Relaxed structures from a DFT study of Ta(NH2)(HI) adsorbed on N-terminated ε-TaN(10-11)

They can include metastable forms and reference structures, such as a clean host or a free molecule. Learned potentials proposed many of the starting structures, and made any amorphous part.

A slab (H3IN49Ta49), relaxed in rev-vdW-DF2 with the first 56 atoms held:
102
Lattice="10.7408 0 0 0 10.4199 0 0 0 27.5" pbc="T T F"
N 3.712 1.023 6
N 9.083 3.628 6
N 3.712 6.233 6
N 9.083 8.838 6
Ta 5.541 0 6.553
Ta 0.17 2.605 6.553
Ta 5.541 5.21 6.553
Ta 0.17 7.815 6.553
Ta 2.224 0 6.961
N 7.594 0.559 6.961
Ta 7.594 2.605 6.961
N 2.224 3.164 6.961
Ta 2.224 5.21 6.961
N 7.594 5.769 6.961
Ta 7.594 7.815 6.961
N 2.224 8.374 6.961
Ta 9.648 0 7.369
Ta 4.277 2.605 7.369
Ta 9.648 5.21 7.369
Ta 4.277 7.815 7.369
N 0.735 1.023 7.922
N 6.106 3.628 7.922
N 0.735 6.233 7.922
N 6.106 8.838 7.922
N 5.292 1.023 8.447
N 10.662 3.628 8.447
N 5.292 6.233 8.447
N 10.662 8.838 8.447
Ta 7.12 0 9
Ta 1.75 2.605 9
Ta 7.12 5.21 9
Ta 1.75 7.815 9
Ta 3.803 0 9.408
N 9.174 0.559 9.408
Ta 9.174 2.605 9.408
N 3.803 3.164 9.408
Ta 3.803 5.21 9.408
N 9.174 5.769 9.408
Ta 9.174 7.815 9.408
N 3.803 8.374 9.408
Ta 0.486 0 9.816
Ta 5.857 2.605 9.816
Ta 0.486 5.21 9.816
Ta 5.857 7.815 9.816
N 2.315 1.023 10.369
N 7.685 3.628 10.369
N 2.315 6.233 10.369
N 7.685 8.838 10.369
N 6.872 1.023 10.894
N 1.501 3.628 10.894
N 6.872 6.233 10.894
N 1.501 8.838 10.894
Ta 8.7 0 11.447
Ta 3.33 2.605 11.447
Ta 8.7 5.21 11.447
Ta 3.33 7.815 11.447
N 5.392 3.178 11.835
N 0.014 0.547 11.854
Ta 0.017 2.592 11.853
Ta 5.387 5.213 11.857
N 0.008 5.753 11.863
Ta 0.026 7.79 11.85
N 5.384 8.375 11.854
Ta 5.395 10.415 11.864
Ta 7.449 2.596 12.251
Ta 2.058 5.214 12.268
Ta 7.438 7.808 12.272
Ta 2.068 10.414 12.273
N 3.895 1.03 12.788
N 9.269 3.624 12.788
N 3.895 6.237 12.807
N 9.281 8.819 12.789
N 8.444 0.973 13.328
N 3.027 3.622 13.333
N 8.393 6.194 13.345
N 3.056 8.83 13.355
Ta 4.907 2.668 13.871
Ta 10.336 5.187 13.946
Ta 4.977 7.848 13.937
Ta 10.366 10.392 13.925
N 6.98 3.182 14.219
N 1.652 0.569 14.339
Ta 1.494 2.581 14.283
N 1.621 5.791 14.324
Ta 1.507 7.803 14.269
N 7.02 8.393 14.332
Ta 6.91 10.407 14.294
Ta 6.898 5.256 14.424
Ta 3.771 0.089 14.594
Ta 9.079 2.546 14.643
Ta 3.712 5.257 14.604
Ta 9.094 7.83 14.595
N 0.006 3.543 15.162
N 5.321 6.263 15.186
N 0.013 8.772 15.164
N 5.424 1.093 15.315
Ta 6.653 2.585 16.091
N 6.915 4.556 16.74
H 7.807 4.869 17.133
H 6.163 5.143 17.112
I 8.258 0.771 17.578
H 8.006 0.836 19.323

A slab (H3IN49Ta49), relaxed in rev-vdW-DF2 with the first 56 atoms held:
102
Lattice="10.7408 0 0 0 10.4199 0 0 0 27.5" pbc="T T F"
N 3.712 1.023 6
N 9.083 3.628 6
N 3.712 6.233 6
N 9.083 8.838 6
Ta 5.541 0 6.553
Ta 0.17 2.605 6.553
Ta 5.541 5.21 6.553
Ta 0.17 7.815 6.553
Ta 2.224 0 6.961
N 7.594 0.559 6.961
Ta 7.594 2.605 6.961
N 2.224 3.164 6.961
Ta 2.224 5.21 6.961
N 7.594 5.769 6.961
Ta 7.594 7.815 6.961
N 2.224 8.374 6.961
Ta 9.648 0 7.369
Ta 4.277 2.605 7.369
Ta 9.648 5.21 7.369
Ta 4.277 7.815 7.369
N 0.735 1.023 7.922
N 6.106 3.628 7.922
N 0.735 6.233 7.922
N 6.106 8.838 7.922
N 5.292 1.023 8.447
N 10.662 3.628 8.447
N 5.292 6.233 8.447
N 10.662 8.838 8.447
Ta 7.12 0 9
Ta 1.75 2.605 9
Ta 7.12 5.21 9
Ta 1.75 7.815 9
Ta 3.803 0 9.408
N 9.174 0.559 9.408
Ta 9.174 2.605 9.408
N 3.803 3.164 9.408
Ta 3.803 5.21 9.408
N 9.174 5.769 9.408
Ta 9.174 7.815 9.408
N 3.803 8.374 9.408
Ta 0.486 0 9.816
Ta 5.857 2.605 9.816
Ta 0.486 5.21 9.816
Ta 5.857 7.815 9.816
N 2.315 1.023 10.369
N 7.685 3.628 10.369
N 2.315 6.233 10.369
N 7.685 8.838 10.369
N 6.872 1.023 10.894
N 1.501 3.628 10.894
N 6.872 6.233 10.894
N 1.501 8.838 10.894
Ta 8.7 0 11.447
Ta 3.33 2.605 11.447
Ta 8.7 5.21 11.447
Ta 3.33 7.815 11.447
N 5.392 3.178 11.835
N 0.014 0.547 11.854
Ta 0.017 2.592 11.853
Ta 5.387 5.213 11.857
N 0.008 5.753 11.863
Ta 0.026 7.79 11.85
N 5.384 8.374 11.854
Ta 5.395 10.415 11.864
Ta 7.449 2.596 12.251
Ta 2.058 5.214 12.268
Ta 7.438 7.808 12.272
Ta 2.068 10.414 12.273
N 3.894 1.03 12.788
N 9.27 3.624 12.789
N 3.895 6.237 12.807
N 9.281 8.819 12.789
N 8.444 0.973 13.328
N 3.027 3.622 13.333
N 8.392 6.194 13.345
N 3.056 8.83 13.355
Ta 4.907 2.668 13.871
Ta 10.336 5.187 13.946
Ta 4.977 7.848 13.937
Ta 10.366 10.392 13.925
N 6.98 3.182 14.219
N 1.652 0.569 14.339
Ta 1.494 2.581 14.282
N 1.621 5.791 14.324
Ta 1.507 7.803 14.269
N 7.02 8.394 14.332
Ta 6.91 10.407 14.293
Ta 6.898 5.256 14.424
Ta 3.771 0.089 14.594
Ta 9.079 2.546 14.643
Ta 3.713 5.257 14.604
Ta 9.094 7.83 14.595
N 0.006 3.543 15.162
N 5.321 6.263 15.186
N 0.013 8.772 15.164
N 5.424 1.093 15.315
Ta 6.653 2.584 16.09
N 6.915 4.555 16.74
H 7.805 4.87 17.136
H 6.16 5.142 17.11
I 8.271 0.779 17.573
H 8.039 0.86 19.322

A slab (H3IN49Ta49), relaxed in rev-vdW-DF2 with the first 56 atoms held:
102
Lattice="10.7408 0 0 0 10.4199 0 0 0 27.5" pbc="T T F"
N 3.712 1.023 6
N 9.083 3.628 6
N 3.712 6.233 6
N 9.083 8.838 6
Ta 5.541 0 6.553
Ta 0.17 2.605 6.553
Ta 5.541 5.21 6.553
Ta 0.17 7.815 6.553
Ta 2.224 0 6.961
N 7.594 0.559 6.961
Ta 7.594 2.605 6.961
N 2.224 3.164 6.961
Ta 2.224 5.21 6.961
N 7.594 5.769 6.961
Ta 7.594 7.815 6.961
N 2.224 8.374 6.961
Ta 9.648 0 7.369
Ta 4.277 2.605 7.369
Ta 9.648 5.21 7.369
Ta 4.277 7.815 7.369
N 0.735 1.023 7.922
N 6.106 3.628 7.922
N 0.735 6.233 7.922
N 6.106 8.838 7.922
N 5.292 1.023 8.447
N 10.662 3.628 8.447
N 5.292 6.233 8.447
N 10.662 8.838 8.447
Ta 7.12 0 9
Ta 1.75 2.605 9
Ta 7.12 5.21 9
Ta 1.75 7.815 9
Ta 3.803 0 9.408
N 9.174 0.559 9.408
Ta 9.174 2.605 9.408
N 3.803 3.164 9.408
Ta 3.803 5.21 9.408
N 9.174 5.769 9.408
Ta 9.174 7.815 9.408
N 3.803 8.374 9.408
Ta 0.486 0 9.816
Ta 5.857 2.605 9.816
Ta 0.486 5.21 9.816
Ta 5.857 7.815 9.816
N 2.315 1.023 10.369
N 7.685 3.628 10.369
N 2.315 6.233 10.369
N 7.685 8.838 10.369
N 6.872 1.023 10.894
N 1.501 3.628 10.894
N 6.872 6.233 10.894
N 1.501 8.838 10.894
Ta 8.7 0 11.447
Ta 3.33 2.605 11.447
Ta 8.7 5.21 11.447
Ta 3.33 7.815 11.447
N 0.008 0.547 11.847
Ta 0.015 2.59 11.849
N 5.392 3.168 11.844
Ta 0.025 7.791 11.849
Ta 5.389 5.202 11.857
N 0.01 5.753 11.858
N 5.384 8.376 11.86
Ta 5.394 10.415 11.86
Ta 7.446 2.595 12.285
Ta 2.065 5.215 12.264
Ta 7.441 7.816 12.269
Ta 2.06 10.412 12.26
N 3.888 1.023 12.785
N 9.268 3.618 12.807
N 3.901 6.235 12.807
N 9.283 8.825 12.788
N 8.428 0.983 13.344
N 3.029 3.62 13.331
N 8.411 6.211 13.33
N 3.048 8.824 13.341
Ta 4.9 2.651 13.892
Ta 10.357 5.196 13.937
Ta 4.978 7.849 13.943
Ta 10.355 10.404 13.919
N 1.623 0.55 14.336
Ta 1.495 2.574 14.252
N 6.979 3.212 14.338
Ta 6.856 5.249 14.285
N 1.631 5.796 14.32
Ta 1.499 7.807 14.269
N 7.025 8.392 14.346
Ta 6.92 10.415 14.328
Ta 3.7 0.053 14.581
Ta 3.721 5.25 14.606
Ta 9.092 7.837 14.597
Ta 9.084 2.559 14.685
N 0.053 3.567 15.133
N 5.369 6.222 15.165
N 0.007 8.777 15.163
N 5.325 1.043 15.269
Ta 6.573 2.28 16.18
N 8.5 2.911 16.815
H 8.75 3.899 16.952
H 9.057 2.352 17.467
I 6.47 0.453 18.387
H 5.719 1.024 19.821

A slab (H3IN49Ta49), relaxed in rev-vdW-DF2 with the first 56 atoms held:
102
Lattice="10.7408 0 0 0 10.4199 0 0 0 27.5" pbc="T T F"
N 3.712 1.023 6
N 9.083 3.628 6
N 3.712 6.233 6
N 9.083 8.838 6
Ta 5.541 0 6.553
Ta 0.17 2.605 6.553
Ta 5.541 5.21 6.553
Ta 0.17 7.815 6.553
Ta 2.224 0 6.961
N 7.594 0.559 6.961
Ta 7.594 2.605 6.961
N 2.224 3.164 6.961
Ta 2.224 5.21 6.961
N 7.594 5.769 6.961
Ta 7.594 7.815 6.961
N 2.224 8.374 6.961
Ta 9.648 0 7.369
Ta 4.277 2.605 7.369
Ta 9.648 5.21 7.369
Ta 4.277 7.815 7.369
N 0.735 1.023 7.922
N 6.106 3.628 7.922
N 0.735 6.233 7.922
N 6.106 8.838 7.922
N 5.292 1.023 8.447
N 10.662 3.628 8.447
N 5.292 6.233 8.447
N 10.662 8.838 8.447
Ta 7.12 0 9
Ta 1.75 2.605 9
Ta 7.12 5.21 9
Ta 1.75 7.815 9
Ta 3.803 0 9.408
N 9.174 0.559 9.408
Ta 9.174 2.605 9.408
N 3.803 3.164 9.408
Ta 3.803 5.21 9.408
N 9.174 5.769 9.408
Ta 9.174 7.815 9.408
N 3.803 8.374 9.408
Ta 0.486 0 9.816
Ta 5.857 2.605 9.816
Ta 0.486 5.21 9.816
Ta 5.857 7.815 9.816
N 2.315 1.023 10.369
N 7.685 3.628 10.369
N 2.315 6.233 10.369
N 7.685 8.838 10.369
N 6.872 1.023 10.894
N 1.501 3.628 10.894
N 6.872 6.233 10.894
N 1.501 8.838 10.894
Ta 8.7 0 11.447
Ta 3.33 2.605 11.447
Ta 8.7 5.21 11.447
Ta 3.33 7.815 11.447
N 0.01 5.755 11.85
Ta 0.014 7.799 11.85
N 5.394 8.384 11.829
N 0.011 0.542 11.861
Ta 0.027 2.579 11.851
N 5.386 3.169 11.856
Ta 5.392 5.211 11.867
Ta 5.388 10.418 11.859
Ta 2.063 0.006 12.266
Ta 7.444 2.603 12.274
Ta 2.062 5.199 12.268
Ta 7.449 7.798 12.268
N 3.898 1.029 12.807
N 9.285 3.612 12.791
N 3.879 6.233 12.783
N 9.272 8.83 12.798
N 8.434 6.182 13.34
N 3.028 8.826 13.333
N 8.399 0.982 13.35
N 3.06 3.624 13.359
Ta 4.895 7.851 13.848
Ta 4.985 2.64 13.938
Ta 10.356 5.194 13.921
Ta 10.355 10.398 13.942
N 1.631 0.586 14.318
Ta 1.502 2.599 14.268
N 7.025 3.205 14.335
Ta 6.893 5.215 14.303
N 1.631 5.765 14.346
Ta 1.492 7.788 14.261
N 6.975 8.379 14.256
Ta 6.864 0.002 14.361
Ta 3.723 0.045 14.599
Ta 9.097 2.618 14.596
Ta 3.719 5.308 14.602
Ta 9.085 7.741 14.684
N 0.042 8.775 15.144
N 5.356 1.034 15.166
N 0.007 3.563 15.167
N 5.387 6.311 15.334
Ta 6.54 7.749 16.129
N 8.571 7.696 16.837
H 8.941 6.803 17.173
H 8.985 8.454 17.39
I 6.154 9.871 17.963
H 5.927 9.271 19.575

A slab (H3IN49Ta49), relaxed in rev-vdW-DF2 with the first 56 atoms held:
102
Lattice="10.7408 0 0 0 10.4199 0 0 0 27.5" pbc="T T F"
N 3.712 1.023 6
N 9.083 3.628 6
N 3.712 6.233 6
N 9.083 8.838 6
Ta 5.541 0 6.553
Ta 0.17 2.605 6.553
Ta 5.541 5.21 6.553
Ta 0.17 7.815 6.553
Ta 2.224 0 6.961
N 7.594 0.559 6.961
Ta 7.594 2.605 6.961
N 2.224 3.164 6.961
Ta 2.224 5.21 6.961
N 7.594 5.769 6.961
Ta 7.594 7.815 6.961
N 2.224 8.374 6.961
Ta 9.648 0 7.369
Ta 4.277 2.605 7.369
Ta 9.648 5.21 7.369
Ta 4.277 7.815 7.369
N 0.735 1.023 7.922
N 6.106 3.628 7.922
N 0.735 6.233 7.922
N 6.106 8.838 7.922
N 5.292 1.023 8.447
N 10.662 3.628 8.447
N 5.292 6.233 8.447
N 10.662 8.838 8.447
Ta 7.12 0 9
Ta 1.75 2.605 9
Ta 7.12 5.21 9
Ta 1.75 7.815 9
Ta 3.803 0 9.408
N 9.174 0.559 9.408
Ta 9.174 2.605 9.408
N 3.803 3.164 9.408
Ta 3.803 5.21 9.408
N 9.174 5.769 9.408
Ta 9.174 7.815 9.408
N 3.803 8.374 9.408
Ta 0.486 0 9.816
Ta 5.857 2.605 9.816
Ta 0.486 5.21 9.816
Ta 5.857 7.815 9.816
N 2.315 1.023 10.369
N 7.685 3.628 10.369
N 2.315 6.233 10.369
N 7.685 8.838 10.369
N 6.872 1.023 10.894
N 1.501 3.628 10.894
N 6.872 6.233 10.894
N 1.501 8.838 10.894
Ta 8.7 0 11.447
Ta 3.33 2.605 11.447
Ta 8.7 5.21 11.447
Ta 3.33 7.815 11.447
N 0.023 0.572 11.834
Ta 0.017 2.608 11.857
N 5.38 3.148 11.862
Ta 5.396 5.185 11.851
N 0.013 5.77 11.855
Ta 0.023 7.811 11.865
N 5.382 8.361 11.853
Ta 5.388 10.406 11.852
Ta 7.43 2.612 12.268
Ta 2.064 5.202 12.272
Ta 7.436 7.808 12.273
Ta 2.08 10.411 12.251
N 3.903 1.018 12.788
N 9.267 3.632 12.807
N 3.909 6.212 12.788
N 9.261 8.842 12.789
N 8.398 1.018 13.331
N 3.022 3.589 13.345
N 3.074 8.787 13.333
N 8.425 6.227 13.353
Ta 10.272 0.057 13.863
Ta 4.966 2.577 13.947
Ta 10.341 5.241 13.938
Ta 4.994 7.779 13.918
N 1.615 0.587 14.22
N 6.994 3.185 14.324
Ta 6.881 5.195 14.272
N 1.643 5.787 14.334
Ta 1.539 7.798 14.303
N 7.016 8.383 14.344
Ta 6.871 10.398 14.28
Ta 1.524 2.655 14.422
Ta 9.084 2.651 14.606
Ta 3.72 5.225 14.596
Ta 9.128 7.899 14.595
Ta 3.703 10.362 14.65
N 5.393 0.946 15.158
N 10.693 3.659 15.19
N 5.382 6.167 15.163
N 0.046 8.9 15.321
Ta 1.262 10.397 16.072
N 1.562 1.94 16.749
H 2.454 2.249 17.145
H 0.815 2.537 17.115
I 3.395 8.966 17.273
H 3.907 9.778 18.791
